Relaxed surfaces of Ag2CdSiSeS3 (Cm)

Miller indices refer to the conventional cell with roughly a = 8.1 Å, b = 8.0 Å, c = 7.1 Å, beta = 124.6°. A slab's termination, or an adsorbate's site, needn't be the most stable one. Unless it was free, the lattice is the bulk crystal's, which may come from another functional.

A (010) slab (6 Ag, 3 Cd, 9 S, 3 Se and 3 Si atoms), relaxed in r2SCAN with the first 12 atoms held:
24
Lattice="7.055 0 0 -2.5764 6.6352 0 0 0 25.8738" pbc="T T F"
S 2.38 0.782 10.711
Ag 4.452 6.592 10.798
Ag 2.213 3.274 11.138
S 4.619 4.099 11.225
Cd 3.488 0.082 12.937
Se 5.915 1.144 12.937
Si 5.717 3.425 12.937
S 0.67 4.153 12.937
S 4.619 4.099 14.649
Ag 2.213 3.274 14.736
Ag 4.452 6.592 15.076
S 2.38 0.782 15.163
S 2.586 0.797 7.148
Ag 0.365 0.513 7.809
Se 1.29 4.474 8.807
Si 3.406 0.108 8.909
S 5.444 0.91 9.032
Cd -0.866 3.29 9.437
Cd -0.866 3.29 16.437
S 5.444 0.91 16.842
Si 3.406 0.108 16.965
Se 1.29 4.474 17.067
Ag 0.365 0.513 18.065
S 2.586 0.797 18.726

A (010) slab with CO added as an adsorbate (6 Ag, 1 C, 3 Cd, 1 O, 9 S, 3 Se and 3 Si atoms), relaxed in r2SCAN with the first 14 atoms held:
26
Lattice="7.055 0 0 -2.5764 6.6352 0 0 0 25.8738" pbc="T T F"
S 2.586 0.797 5.898
Ag 0.365 0.513 6.559
Se 1.29 4.474 7.557
Si 3.406 0.108 7.659
S 5.444 0.91 7.782
Cd -0.866 3.29 8.187
S 2.38 0.782 9.461
Ag 4.452 6.592 9.548
Ag 2.213 3.274 9.888
S 4.619 4.099 9.975
Cd 3.488 0.082 11.687
Se 5.915 1.144 11.687
Si 5.717 3.425 11.687
S 0.67 4.153 11.687
S 4.571 4.136 13.363
S 2.382 0.793 13.843
Ag 2.029 3.336 13.783
Ag 6.967 0.089 13.966
Cd -0.962 3.255 15.158
Si 3.329 0.195 15.693
S 5.415 0.91 15.835
Se 1.124 4.545 15.96
Ag -2.305 6.202 16.967
S 2.233 0.994 17.247
C 4.157 4.483 17.972
O 3.888 3.802 18.829

A (010) slab (6 Ag, 3 Cd, 9 S, 3 Se and 3 Si atoms), relaxed in r2SCAN with the first 14 atoms held:
24
Lattice="7.055 0 0 -2.5764 6.6352 0 0 0 25.8738" pbc="T T F"
S 2.586 0.797 5.898
Ag 0.365 0.513 6.559
Se 1.29 4.474 7.557
Si 3.406 0.108 7.659
S 5.444 0.91 7.782
Cd -0.866 3.29 8.187
S 2.38 0.782 9.461
Ag 4.452 6.592 9.548
Ag 2.213 3.274 9.888
S 4.619 4.099 9.975
Cd 3.488 0.082 11.687
Se 5.915 1.144 11.687
Si 5.717 3.425 11.687
S 0.67 4.153 11.687
S 4.541 4.111 13.344
Ag 1.973 3.338 13.821
Ag -2.519 6.627 13.839
S 2.452 0.808 13.925
Cd -0.965 3.344 15.153
S 5.488 0.91 15.587
Si 3.425 0.189 15.764
Se 1.138 4.531 16.021
Ag 0.41 0.661 16.854
S 2.636 1.014 17.48
